Relaxed crystal structures

Gd4AuBi3 (Pm-3m), relaxed in r2SCAN:
{"group": "Pm-3m", "cell": {"a": 6.305}, "sites": [["Gd", "1a", 0, 0, 0], ["Gd", "3c", 0, 0.5, 0.5], ["Au", "1b", 0.5, 0.5, 0.5], ["Bi", "3d", 0.5, 0, 0]]}

GdAu3 (Pm-3m), relaxed in r2SCAN:
{"group": "Pm-3m", "cell": {"a": 4.357}, "sites": [["Gd", "1a", 0, 0, 0], ["Au", "3c", 0, 0.5, 0.5]]}

GdAg3 (Pm-3m), relaxed in r2SCAN:
{"group": "Pm-3m", "cell": {"a": 4.398}, "sites": [["Gd", "1a", 0, 0, 0], ["Ag", "3c", 0, 0.5, 0.5]]}

ScAg3 (Pm-3m), no spin, relaxed in r2SCAN:
{"group": "Pm-3m", "cell": {"a": 4.204}, "sites": [["Sc", "1a", 0, 0, 0], ["Ag", "3c", 0, 0.5, 0.5]]}

GdRu (Pm-3m), relaxed in r2SCAN:
{"group": "Pm-3m", "cell": {"a": 3.414}, "sites": [["Gd", "1a", 0, 0, 0], ["Ru", "1b", 0.5, 0.5, 0.5]]}
